Relaxed structures from a DFT study of Al(Me-amd)I adsorbed on Al/Sc-terminated Al3Sc(111)

They can include metastable forms and reference structures, such as a clean host or a free molecule. Learned potentials proposed many of the starting structures, and made any amorphous part.

A slab (Al49C4H9IN2Sc16), relaxed in rev-vdW-DF2 with the first 32 atoms held:
81
Lattice="11.5808 0 0 -5.7904 10.0292 0 0 0 25" pbc="T T F"
Sc 0 0 6
Al 2.895 0 6
Sc 5.79 0 6
Al 8.686 0 6
Al -1.448 2.507 6
Al 1.448 2.507 6
Al 4.343 2.507 6
Al 7.238 2.507 6
Sc -2.895 5.015 6
Al 0 5.015 6
Sc 2.895 5.015 6
Al 5.79 5.015 6
Al -4.343 7.522 6
Al -1.448 7.522 6
Al 1.448 7.522 6
Al 4.343 7.522 6
Al 1.448 0.836 8.364
Al 4.343 0.836 8.364
Al 7.238 0.836 8.364
Al 10.133 0.836 8.364
Sc 0 3.343 8.364
Al 2.895 3.343 8.364
Sc 5.79 3.343 8.364
Al 8.686 3.343 8.364
Al -1.448 5.85 8.364
Al 1.448 5.85 8.364
Al 4.343 5.85 8.364
Al 7.238 5.85 8.364
Sc -2.895 8.358 8.364
Al 0 8.358 8.364
Sc 2.895 8.358 8.364
Al 5.79 8.358 8.364
Sc 2.887 1.676 10.71
Sc 8.687 1.669 10.72
Al 4.35 4.161 10.742
Sc 0.004 6.687 10.718
Sc 5.79 6.687 10.71
Al -4.324 9.197 10.739
Al -0.006 1.713 10.769
Al 5.788 1.708 10.772
Al -1.456 4.185 10.796
Al 1.408 4.163 10.773
Al 7.222 4.168 10.796
Al -2.893 6.705 10.8
Al 2.895 6.717 10.766
Al -1.481 9.176 10.773
Al 1.476 9.177 10.767
Al 4.314 9.176 10.767
Sc -5.783 10.026 13.046
Sc 2.902 5.009 13.053
Al 5.763 4.953 13.14
Al -4.304 7.579 13.146
Sc 0.007 10.023 13.056
Al -1.393 2.496 13.198
Al 4.357 2.508 13.225
Al 7.202 2.471 13.221
Al 0.032 4.977 13.205
Sc 8.673 5.017 13.242
Al 4.35 7.52 13.214
Al -1.433 7.562 13.232
Al -2.891 10.014 13.224
Al 1.444 2.51 13.277
Al 1.478 7.532 13.27
Al 2.9 9.999 13.272
Al 6.877 6.096 15.429
H 3.268 5.414 16.075
H 4.336 3.992 16.23
I -2.595 4.733 16.279
H -5.328 9.692 16.326
H -3.638 9.148 16.428
N 5.313 5.802 16.528
C 4.125 4.989 16.638
N 6.567 7.603 16.603
C -4.646 8.98 16.831
H 3.634 8.236 16.932
C 5.4 7.064 16.976
H 3.804 4.864 17.686
C 4.308 7.79 17.686
H -4.628 9.231 17.905
H 3.711 7.111 18.306
H 4.702 8.603 18.307

A slab (Al49C4H9IN2Sc16), relaxed in rev-vdW-DF2 with the first 32 atoms held:
81
Lattice="11.5808 0 0 -5.7904 10.0292 0 0 0 25" pbc="T T F"
Sc 0 0 6
Al 2.895 0 6
Sc 5.79 0 6
Al 8.686 0 6
Al -1.448 2.507 6
Al 1.448 2.507 6
Al 4.343 2.507 6
Al 7.238 2.507 6
Sc -2.895 5.015 6
Al 0 5.015 6
Sc 2.895 5.015 6
Al 5.79 5.015 6
Al -4.343 7.522 6
Al -1.448 7.522 6
Al 1.448 7.522 6
Al 4.343 7.522 6
Al 1.448 0.836 8.364
Al 4.343 0.836 8.364
Al 7.238 0.836 8.364
Al 10.133 0.836 8.364
Sc 0 3.343 8.364
Al 2.895 3.343 8.364
Sc 5.79 3.343 8.364
Al 8.686 3.343 8.364
Al -1.448 5.85 8.364
Al 1.448 5.85 8.364
Al 4.343 5.85 8.364
Al 7.238 5.85 8.364
Sc -2.895 8.358 8.364
Al 0 8.358 8.364
Sc 2.895 8.358 8.364
Al 5.79 8.358 8.364
Sc 2.885 1.667 10.717
Sc 8.684 1.677 10.711
Al 7.222 4.159 10.745
Sc -0.01 6.687 10.716
Sc 5.785 6.685 10.707
Al 4.313 9.195 10.74
Al -0.003 1.711 10.769
Al 5.783 1.711 10.777
Al -1.423 4.165 10.767
Al 1.447 4.183 10.8
Al 4.346 4.17 10.792
Al -2.9 6.716 10.764
Al 2.887 6.702 10.8
Al -4.323 9.176 10.764
Al -1.485 9.174 10.773
Al 1.47 9.179 10.771
Sc 5.779 10.027 13.045
Al 5.808 4.954 13.14
Sc 8.674 5.01 13.057
Al 4.304 7.582 13.141
Sc -0.01 10.025 13.06
Al 1.399 2.487 13.209
Al 4.372 2.482 13.208
Al 7.228 2.5 13.242
Al -0.044 4.978 13.201
Sc 2.906 5.017 13.248
Al 7.229 7.531 13.2
Al 1.433 7.565 13.216
Al 2.878 10.017 13.223
Al -1.444 2.518 13.263
Al -1.476 7.524 13.277
Al -2.917 10.001 13.277
Al 4.707 6.144 15.427
H -3.211 5.682 16.067
H 7.382 4.195 16.161
I 2.64 4.724 16.285
H 5.114 9.769 16.365
N 6.299 5.936 16.501
H 3.466 9.113 16.474
C 7.531 5.189 16.604
N 4.942 7.658 16.612
H -3.7 8.395 16.923
C 4.487 9.006 16.865
C 6.141 7.185 16.966
H 7.843 5.047 17.652
C -4.381 7.961 17.676
H 4.464 9.236 17.944
H -3.784 7.314 18.332
H -4.807 8.784 18.262

A slab (Al49C4H9IN2Sc16), relaxed in rev-vdW-DF2 with the first 32 atoms held:
81
Lattice="11.5808 0 0 -5.7904 10.0292 0 0 0 25" pbc="T T F"
Sc 0 0 6
Al 2.895 0 6
Sc 5.79 0 6
Al 8.686 0 6
Al -1.448 2.507 6
Al 1.448 2.507 6
Al 4.343 2.507 6
Al 7.238 2.507 6
Sc -2.895 5.015 6
Al 0 5.015 6
Sc 2.895 5.015 6
Al 5.79 5.015 6
Al -4.343 7.522 6
Al -1.448 7.522 6
Al 1.448 7.522 6
Al 4.343 7.522 6
Al 1.448 0.836 8.364
Al 4.343 0.836 8.364
Al 7.238 0.836 8.364
Al 10.133 0.836 8.364
Sc 0 3.343 8.364
Al 2.895 3.343 8.364
Sc 5.79 3.343 8.364
Al 8.686 3.343 8.364
Al -1.448 5.85 8.364
Al 1.448 5.85 8.364
Al 4.343 5.85 8.364
Al 7.238 5.85 8.364
Sc -2.895 8.358 8.364
Al 0 8.358 8.364
Sc 2.895 8.358 8.364
Al 5.79 8.358 8.364
Sc 2.903 1.674 10.705
Sc 8.678 1.675 10.716
Al -1.43 4.184 10.745
Sc -0.004 6.691 10.709
Sc 5.791 6.686 10.706
Al 0.001 1.687 10.809
Al 5.79 1.7 10.768
Al 1.418 4.163 10.768
Al 4.375 4.163 10.764
Al 7.209 4.166 10.766
Al -2.899 6.73 10.771
Al 2.893 6.726 10.769
Al -4.343 9.199 10.797
Al -1.483 9.179 10.784
Al 1.458 9.181 10.754
Al 4.328 9.189 10.799
Sc 2.902 5.013 13.049
Sc 5.805 0.005 13.083
Sc -2.889 5.02 13.056
Al 1.475 2.536 13.201
Al 7.236 2.53 13.213
Al -1.435 2.57 13.162
Al 0.004 5.002 13.217
Al -4.291 7.52 13.189
Al 1.464 7.529 13.239
Al 4.313 7.495 13.194
Al -2.869 10.006 13.221
Al 2.884 9.969 13.159
Sc 0.004 0.002 13.264
Al 4.373 2.527 13.252
Al 5.792 4.995 13.256
Al -1.443 7.53 13.276
Al 9.95 1.171 15.423
N 5.689 10.01 15.772
H 5.117 7.996 15.905
H 0.979 3.807 16.233
H -4.727 8.253 16.166
C 0.541 1.022 16.417
C 5.852 8.674 16.359
N -0.231 2.084 16.463
H 2.461 0.07 16.57
H 2.483 1.844 16.781
I 7.88 0.838 16.891
C 0.207 3.392 16.906
H -0.652 4.075 16.895
C 1.916 0.925 16.991
H 5.671 8.696 17.448
H 0.612 3.353 17.93
H 1.863 0.807 18.086

A slab (Al49C4H9IN2Sc16), relaxed in rev-vdW-DF2 with the first 32 atoms held:
81
Lattice="11.5808 0 0 -5.7904 10.0292 0 0 0 25" pbc="T T F"
Sc 0 0 6
Al 2.895 0 6
Sc 5.79 0 6
Al 8.686 0 6
Al -1.448 2.507 6
Al 1.448 2.507 6
Al 4.343 2.507 6
Al 7.238 2.507 6
Sc -2.895 5.015 6
Al 0 5.015 6
Sc 2.895 5.015 6
Al 5.79 5.015 6
Al -4.343 7.522 6
Al -1.448 7.522 6
Al 1.448 7.522 6
Al 4.343 7.522 6
Al 1.448 0.836 8.364
Al 4.343 0.836 8.364
Al 7.238 0.836 8.364
Al 10.133 0.836 8.364
Sc 0 3.343 8.364
Al 2.895 3.343 8.364
Sc 5.79 3.343 8.364
Al 8.686 3.343 8.364
Al -1.448 5.85 8.364
Al 1.448 5.85 8.364
Al 4.343 5.85 8.364
Al 7.238 5.85 8.364
Sc -2.895 8.358 8.364
Al 0 8.358 8.364
Sc 2.895 8.358 8.364
Al 5.79 8.358 8.364
Sc 2.894 1.675 10.711
Sc 8.676 1.664 10.715
Al 1.434 4.159 10.74
Sc -0.005 6.684 10.707
Sc 5.782 6.685 10.719
Al -1.478 9.192 10.745
Al -0.008 1.711 10.779
Al 5.787 1.71 10.773
Al -1.446 4.169 10.797
Al 4.367 4.164 10.762
Al 7.238 4.18 10.8
Al -2.902 6.702 10.795
Al 2.889 6.72 10.766
Al -4.322 9.18 10.769
Al 1.464 9.177 10.764
Al 4.305 9.174 10.773
Sc 2.884 5.008 13.048
Sc 11.569 -0.001 13.06
Al 0.02 4.951 13.143
Al -1.484 7.577 13.141
Sc -0.011 10.026 13.053
Al -1.43 2.486 13.224
Al 1.437 2.5 13.235
Al 7.198 2.488 13.217
Sc -2.891 5.024 13.246
Al 5.739 4.971 13.192
Al 1.44 7.524 13.203
Al -4.355 7.578 13.201
Al -2.914 10.017 13.227
Al 4.346 2.516 13.262
Al 4.317 7.522 13.283
Al 2.872 9.998 13.273
Al -1.029 6.037 15.43
H 0.256 9.483 16.057
H -1.515 9.306 16.202
I 8.291 4.947 16.28
H 1.028 3.553 16.448
H 2.371 4.716 16.373
N -0.474 7.536 16.518
N 0.416 5.53 16.612
C -0.555 8.973 16.619
C 1.399 4.501 16.858
H 2.481 7.701 16.938
C 0.558 6.81 16.977
C 1.741 7.372 17.691
H -0.504 9.319 17.665
H 1.582 4.356 17.937
H 2.222 6.619 18.328
H 1.469 8.245 18.295

A slab (Al49C4H9IN2Sc16), relaxed in rev-vdW-DF2 with the first 32 atoms held:
81
Lattice="11.5808 0 0 -5.7904 10.0292 0 0 0 25" pbc="T T F"
Sc 0 0 6
Al 2.895 0 6
Sc 5.79 0 6
Al 8.686 0 6
Al -1.448 2.507 6
Al 1.448 2.507 6
Al 4.343 2.507 6
Al 7.238 2.507 6
Sc -2.895 5.015 6
Al 0 5.015 6
Sc 2.895 5.015 6
Al 5.79 5.015 6
Al -4.343 7.522 6
Al -1.448 7.522 6
Al 1.448 7.522 6
Al 4.343 7.522 6
Al 1.448 0.836 8.364
Al 4.343 0.836 8.364
Al 7.238 0.836 8.364
Al 10.133 0.836 8.364
Sc 0 3.343 8.364
Al 2.895 3.343 8.364
Sc 5.79 3.343 8.364
Al 8.686 3.343 8.364
Al -1.448 5.85 8.364
Al 1.448 5.85 8.364
Al 4.343 5.85 8.364
Al 7.238 5.85 8.364
Sc -2.895 8.358 8.364
Al 0 8.358 8.364
Sc 2.895 8.358 8.364
Al 5.79 8.358 8.364
Sc 2.889 1.677 10.722
Sc 8.682 1.673 10.723
Sc 0.003 6.685 10.709
Sc 5.784 6.687 10.709
Al -4.325 9.197 10.742
Al -0.007 1.718 10.767
Al 5.787 1.714 10.77
Al -1.449 4.181 10.781
Al 1.415 4.164 10.772
Al 4.366 4.165 10.768
Al 7.225 4.175 10.787
Al -2.895 6.72 10.81
Al 2.894 6.719 10.767
Al -1.473 9.191 10.751
Al 1.471 9.179 10.762
Al 4.311 9.178 10.76
Sc 5.79 10.027 13.043
Sc 2.893 5.013 13.057
Al 7.171 7.531 13.142
Sc -0.002 10.027 13.05
Al -1.395 2.498 13.192
Al 7.187 2.495 13.211
Sc -2.893 5.028 13.208
Al 0.034 4.972 13.196
Al 5.756 4.975 13.211
Al -1.386 7.528 13.189
Al 1.475 7.541 13.233
Al 4.311 7.534 13.228
Al -2.903 9.991 13.211
Al 1.44 2.506 13.279
Al 4.352 2.512 13.263
Al 2.889 10.012 13.271
Al -3.045 7.064 15.412
H 4.82 0.074 16.23
H -0.104 8.545 16.196
I 8.833 4.565 16.256
H 5.331 7.246 16.458
N -2.145 8.353 16.532
H 5.459 9.015 16.55
N -4.295 7.921 16.621
C -0.917 9.096 16.69
C 5.884 8.069 16.933
C -3.327 8.744 17.034
H 2.271 0.823 17.191
H -0.642 9.22 17.752
C -3.524 9.972 17.858
H 5.696 8.019 18.019
H -4.481 9.953 18.392
H 3.085 0.072 18.578
